Relaxed surfaces of NiGeTe (P213)

Miller indices refer to the conventional cell with roughly a = 6.0 Å. A slab's termination, or an adsorbate's site, needn't be the most stable one. Unless it was free, the lattice is the bulk crystal's, which may come from another functional.

A (100) slab with H added as an adsorbate (8 Ge, 1 H, 8 Ni and 8 Te atoms), relaxed in r2SCAN with the first 12 atoms held:
25
Lattice="6.0616 0 0 0 6.0616 0 0 0 24.9398" pbc="T T F"
Te 0.902 5.101 5.874
Ge 2.053 1.924 6.386
Ni 3.095 6.004 6.82
Ni 0.097 2.96 6.941
Te 3.853 3.742 7.323
Ge 5.324 0.69 7.381
Te 2.202 0.914 9.014
Ge 0.787 4.018 9.013
Ni 5.989 0.065 9.678
Ni 2.983 3.211 9.747
Te 5.274 2.369 10.455
Ge 3.833 5.371 10.457
Ge 2.242 2.345 11.954
Te 0.79 5.403 11.987
Ni 3.082 0.196 12.684
Ni 0.05 3.061 12.695
Ge 5.267 0.934 13.464
Te 3.86 3.955 13.453
H 0.635 3.271 14.135
Te 2.301 0.917 15.159
Ni 0.022 0.139 15.636
Ge 0.958 4.011 15.722
Ni 3.148 3.138 15.814
Ge 4.12 5.165 16.024
Te 5.288 2.226 16.787

A (100) slab with H added as an adsorbate (8 Ge, 1 H, 8 Ni and 8 Te atoms), relaxed in r2SCAN with the first 12 atoms held:
25
Lattice="6.0616 0 0 0 6.0616 0 0 0 24.9398" pbc="T T F"
Te 0.902 5.101 5.874
Ge 2.053 1.924 6.386
Ni 3.095 6.004 6.82
Ni 0.097 2.96 6.941
Te 3.853 3.742 7.323
Ge 5.324 0.69 7.381
Te 2.202 0.914 9.014
Ge 0.787 4.018 9.013
Ni 5.989 0.065 9.678
Ni 2.983 3.211 9.747
Te 5.274 2.369 10.455
Ge 3.833 5.371 10.457
Ge 2.211 2.315 11.96
Te 0.786 5.379 11.977
Ni 3.071 0.172 12.68
Ni 0.066 3.081 12.773
Ge 5.254 0.954 13.402
Te 3.838 3.912 13.408
Te 2.195 0.779 15.102
Ge 0.658 3.804 15.13
Ni 5.968 0.02 15.544
Ni 2.948 3.071 15.713
Ge 4.005 5.063 15.971
Te 5.149 2.136 16.621
H 1.833 3.556 16.607

A (100) slab with H added as an adsorbate (8 Ge, 1 H, 8 Ni and 8 Te atoms), relaxed in r2SCAN with the first 12 atoms held:
25
Lattice="6.0616 0 0 0 6.0616 0 0 0 24.9398" pbc="T T F"
Te 0.902 5.101 5.874
Ge 2.053 1.924 6.386
Ni 3.095 6.004 6.82
Ni 0.097 2.96 6.941
Te 3.853 3.742 7.323
Ge 5.324 0.69 7.381
Te 2.202 0.914 9.014
Ge 0.787 4.018 9.013
Ni 5.989 0.065 9.678
Ni 2.983 3.211 9.747
Te 5.274 2.369 10.455
Ge 3.833 5.371 10.457
Ge 2.236 2.328 11.968
Te 0.793 5.377 11.972
Ni 3.081 0.162 12.714
Ni 0.051 3.086 12.769
Ge 5.285 0.953 13.424
Te 3.813 3.926 13.401
Ge 0.728 3.747 15.04
Te 2.247 0.722 15.127
Ni 5.978 6.012 15.533
Ni 3.031 3.047 15.582
Ge 3.988 5.08 16.31
Te 5.206 2.123 16.606
H 3.65 5.218 17.822

A (100) slab (8 Ge, 8 Ni and 8 Te atoms), relaxed in r2SCAN with the first 12 atoms held:
24
Lattice="6.0616 0 0 0 6.0616 0 0 0 24.9398" pbc="T T F"
Te 0.902 5.101 5.874
Ge 2.053 1.924 6.386
Ni 3.095 6.004 6.82
Ni 0.097 2.96 6.941
Te 3.853 3.742 7.323
Ge 5.324 0.69 7.381
Te 2.202 0.914 9.014
Ge 0.787 4.018 9.013
Ni 5.989 0.065 9.678
Ni 2.983 3.211 9.747
Te 5.274 2.369 10.455
Ge 3.833 5.371 10.457
Ge 2.226 2.336 11.98
Te 0.788 5.394 11.981
Ni 3.078 0.177 12.689
Ni 0.071 3.092 12.761
Ge 5.274 0.979 13.422
Te 3.858 3.941 13.423
Te 2.209 0.713 15.111
Ge 0.736 3.719 15.055
Ni 5.966 5.992 15.502
Ni 2.968 2.973 15.624
Ge 4.008 4.959 16.044
Te 5.162 2.073 16.571

A (100) slab with CO added as an adsorbate (1 C, 8 Ge, 8 Ni, 1 O and 8 Te atoms), relaxed in r2SCAN with the first 12 atoms held:
26
Lattice="6.0616 0 0 0 6.0616 0 0 0 24.9398" pbc="T T F"
Te 0.902 5.101 5.874
Ge 2.053 1.924 6.386
Ni 3.095 6.004 6.82
Ni 0.097 2.96 6.941
Te 3.853 3.742 7.323
Ge 5.324 0.69 7.381
Te 2.202 0.914 9.014
Ge 0.787 4.018 9.013
Ni 5.989 0.065 9.678
Ni 2.983 3.211 9.747
Te 5.274 2.369 10.455
Ge 3.833 5.371 10.457
Ge 2.216 2.331 11.971
Te 0.801 5.381 11.954
Ni 3.091 0.173 12.683
Ni 0.055 3.088 12.762
Ge 5.279 0.94 13.394
Te 3.838 3.926 13.499
Ge 0.706 3.864 14.99
Te 2.32 0.86 15.087
Ni 0.051 0.1 15.501
Ni 3.014 3.169 15.862
Ge 4.171 5.217 16.026
Te 5.349 2.219 16.646
C 2.363 3.438 17.486
O 2.07 3.653 18.57

A (100) slab with CO added as an adsorbate (1 C, 8 Ge, 8 Ni, 1 O and 8 Te atoms), relaxed in r2SCAN with the first 12 atoms held:
26
Lattice="6.0616 0 0 0 6.0616 0 0 0 24.9398" pbc="T T F"
Te 0.902 5.101 5.874
Ge 2.053 1.924 6.386
Ni 3.095 6.004 6.82
Ni 0.097 2.96 6.941
Te 3.853 3.742 7.323
Ge 5.324 0.69 7.381
Te 2.202 0.914 9.014
Ge 0.787 4.018 9.013
Ni 5.989 0.065 9.678
Ni 2.983 3.211 9.747
Te 5.274 2.369 10.455
Ge 3.833 5.371 10.457
Ge 2.259 2.379 11.947
Te 0.804 5.46 12.017
Ni 3.073 0.225 12.697
Ni 0.076 3.123 12.695
Ge 5.194 1.037 13.339
Te 3.877 4.018 13.51
Ge 0.934 3.064 14.883
Te 2.455 0.788 15.208
Ni 0 0.906 15.55
Ni 3.101 3.309 15.874
Ge 5.244 4.846 15.873
Te 5.165 2.504 17.184
C 2.413 4.099 17.29
O 2.058 4.589 18.263
